Relaxed surfaces of Ba3Ag2Si2Te8 (I-42d)

Miller indices refer to the conventional cell with roughly a = 16.0 Å, c = 16.0 Å. A slab's termination, or an adsorbate's site, needn't be the most stable one. Unless it was free, the lattice is the bulk crystal's, which may come from another functional.

A (001) slab (16 Ag, 24 Ba, 16 Si and 64 Te atoms), relaxed in r2SCAN+rVV10:
120
Lattice="15.8479 0 0 0 15.8479 0 0 0 31.6289" pbc="T T F"
Te 1.523 2.004 7.757
Te 14.324 13.844 7.757
Te 14.616 5.085 7.942
Te 1.232 10.763 7.942
Te 6.45 4.881 8.235
Te 9.398 10.967 8.235
Te 9.471 2.094 8.664
Te 6.377 13.754 8.664
Ag 0 0 8.945
Si 0.234 3.528 9.251
Si 15.614 12.32 9.251
Ba 7.924 7.924 9.514
Ba 0 7.924 9.584
Ag 7.924 0 9.829
Ba 3.789 0.391 9.779
Ba 12.059 15.457 9.779
Si 7.853 3.621 9.888
Ag 4.322 5.057 9.919
Ag 11.526 10.791 9.919
Si 7.995 12.227 9.888
Ba 12.1 4.131 10.091
Ba 3.748 11.717 10.091
Te 14.68 2.051 10.806
Te 1.74 4.974 10.76
Te 14.108 10.874 10.76
Te 1.168 13.797 10.806
Te 6.393 2.133 11.329
Te 9.455 13.715 11.329
Te 9.063 5.287 11.37
Te 6.784 10.561 11.37
Te 5.255 6.862 11.983
Te 10.593 8.986 11.983
Te 13.86 6.436 12.07
Te 1.987 9.412 12.07
Te 10.881 1.578 12.482
Te 4.967 14.27 12.482
Te 2.228 1.375 12.769
Te 13.619 14.473 12.769
Si 12.219 7.732 13.467
Si 3.629 8.116 13.467
Ba 7.924 0 13.642
Ag 10.07 3.965 13.687
Ba 15.727 3.998 13.692
Ag 0 7.924 13.659
Ba 0.12 11.85 13.692
Ag 5.778 11.883 13.687
Ba 4.39 3.977 13.821
Ba 11.457 11.871 13.821
Ag 0 0 13.907
Ba 7.924 7.924 13.91
Si 12.214 0.226 14.135
Si 3.634 15.622 14.135
Te 2.221 6.569 14.883
Te 13.627 9.279 14.883
Te 10.899 6.263 15.037
Te 4.949 9.585 15.037
Te 13.834 1.63 15.43
Te 2.014 14.218 15.43
Te 5.222 1.033 15.631
Te 10.626 14.814 15.631
Te 8.957 2.702 15.998
Te 6.89 13.146 15.998
Te 6.294 5.91 16.199
Te 9.554 9.938 16.199
Te 1.661 2.975 16.592
Te 14.187 12.873 16.592
Te 14.493 5.703 16.746
Te 1.355 10.145 16.746
Si 7.698 4.29 17.494
Si 8.15 11.557 17.494
Ba 0 0 17.719
Ag 7.924 7.924 17.722
Ba 11.901 3.534 17.808
Ba 3.947 12.314 17.808
Ag 3.959 2.146 17.942
Ba 3.926 7.804 17.936
Ba 11.922 8.044 17.936
Ag 11.889 13.701 17.942
Ba 7.924 0 17.987
Ag 0 7.924 17.97
Si 0.192 4.295 18.162
Si 15.655 11.553 18.162
Te 9.299 5.695 18.86
Te 6.549 10.152 18.86
Te 6.346 2.957 19.147
Te 9.502 12.891 19.147
Te 14.786 2.669 19.646
Te 1.488 5.936 19.559
Te 14.36 9.911 19.559
Te 1.062 13.179 19.646
Te 2.637 1.14 20.258
Te 10.057 1.531 20.3
Te 5.791 14.317 20.3
Te 13.211 14.708 20.258
Te 5.873 6.756 20.823
Te 9.975 9.092 20.823
Te 12.897 6.184 20.869
Te 2.95 9.664 20.869
Ba 3.793 4.176 21.538
Ba 12.055 11.672 21.538
Si 11.545 0.071 21.741
Ag 12.981 3.602 21.71
Ag 2.867 12.246 21.71
Si 4.303 15.777 21.741
Ag 7.924 0 21.8
Ba 8.315 4.135 21.85
Ba 7.533 11.713 21.85
Ba 0 7.924 22.045
Ba 0 0 22.115
Si 11.452 7.69 22.377
Si 4.396 8.158 22.377
Ag 7.924 7.924 22.684
Te 5.83 1.547 22.965
Te 10.018 14.301 22.965
Te 12.805 1.474 23.394
Te 3.043 14.374 23.394
Te 2.839 6.692 23.687
Te 13.008 9.156 23.687
Te 9.928 6.4 23.871
Te 5.92 9.447 23.871

A (100) slab (16 Ag, 24 Ba, 16 Si and 64 Te atoms), relaxed in r2SCAN+rVV10 with the first 55 atoms held:
120
Lattice="15.8479 0 0 0 16.3642 0 0 0 31.2586" pbc="T T F"
Te 12.898 4.841 12.12
Te 10.873 15.614 12.12
Te 9.992 7.838 12.179
Te 13.78 12.618 12.179
Te 5.731 5.056 12.458
Te 2.193 15.4 12.458
Te 2.695 7.914 12.727
Te 5.229 12.541 12.727
Si 11.56 6.434 13.542
Si 12.211 14.021 13.542
Ba 3.962 2.046 13.568
Ag 7.924 1.881 13.777
Ag 0 2.21 13.777
Ba 0 6.013 13.777
Ag 7.924 6.302 13.777
Ba 7.924 10.104 13.777
Ba 0 10.351 13.777
Ag 0 14.154 13.777
Ba 7.924 14.442 13.777
Ba 11.886 2.046 13.986
Si 4.287 6.434 14.012
Si 3.637 14.021 14.012
Te 13.153 7.914 14.827
Te 10.619 12.541 14.827
Te 10.117 5.056 15.096
Te 13.655 15.4 15.096
Te 2.95 4.841 15.435
Te 5.856 7.838 15.375
Te 2.068 12.618 15.375
Te 4.974 15.614 15.435
Te 9.522 0.345 15.845
Te 14.25 3.747 15.845
Ag 11.886 10.228 15.824
Te 1.319 0.964 15.97
Te 6.605 3.127 15.97
Te 1.05 8.45 16.472
Te 6.874 12.005 16.472
Te 9.581 8.932 16.727
Te 14.19 11.523 16.727
Si 8.159 1.748 17.414
Si 15.613 2.343 17.414
Ba 3.962 10.228 17.388
Ag 2.047 6.137 17.739
Ba 7.715 6.137 17.739
Ba 12.237 6.137 17.739
Ba 0.209 14.319 17.739
Ag 5.877 14.319 17.739
Ba 11.535 14.319 17.739
Ba 3.962 2.046 18.09
Si 15.613 9.93 18.065
Si 8.159 10.525 18.065
Te 14.19 0.75 18.752
Te 9.581 3.341 18.752
Te 6.874 0.268 19.006
Te 1.05 3.823 19.006
Te 1.767 8.446 7.914
Te 6.157 12.009 7.914
Te 9.204 9.099 8.11
Te 14.568 11.356 8.11
Te 8.975 0.425 8.421
Te 14.797 3.666 8.421
Te 1.734 0.677 8.685
Te 6.19 3.414 8.685
Ag 3.962 2.046 9.227
Si 0.362 9.872 9.306
Si 7.562 10.583 9.306
Ba 11.886 2.046 9.752
Ba 3.486 6.284 9.874
Ba 8.1 6.265 9.873
Ba 4.438 14.171 9.874
Ba 15.672 14.19 9.873
Si 7.711 1.86 10.031
Si 0.212 2.231 10.031
Ag 14.682 5.859 10.054
Ba 11.886 10.228 10.062
Ag 9.09 14.596 10.054
Te 6.228 8.933 10.77
Te 1.696 11.523 10.77
Te 14.825 8.422 10.963
Te 8.947 12.033 10.963
Te 6.352 0.422 11.616
Te 14.574 0.845 11.558
Te 9.198 3.246 11.558
Te 1.572 3.669 11.616
Ag 3.962 10.228 11.63
Te 6.467 9.197 19.4
Te 1.457 11.258 19.4
Te 14.101 8.565 19.492
Te 9.671 11.89 19.492
Ag 11.886 2.046 19.724
Te 5.642 4.453 20.116
Te 2.864 7.475 20.135
Te 5.06 12.981 20.135
Te 2.282 16.002 20.116
Te 10.119 7.191 20.5
Te 13.653 13.264 20.5
Te 13.084 4.338 20.806
Te 10.688 16.117 20.806
Ag 7.514 7.532 21.299
Ag 0.41 12.923 21.299
Ba 0.041 1.833 21.641
Ba 7.883 2.258 21.641
Si 4.053 5.747 21.577
Ba 15.691 6.395 21.593
Ba 11.886 10.228 21.589
Ba 8.081 14.06 21.593
Si 3.871 14.709 21.577
Ba 3.962 10.228 21.813
Si 11.477 5.794 22.164
Si 12.294 14.661 22.164
Te 2.419 4.416 22.905
Te 5.504 16.039 22.905
Te 5.495 7.122 23.219
Te 2.429 13.333 23.219
Ag 7.813 5.733 23.364
Ag 0.111 14.722 23.364
Te 12.87 7.382 23.489
Te 10.901 13.073 23.489
Te 10.02 4.3 23.591
Te 13.752 16.156 23.591
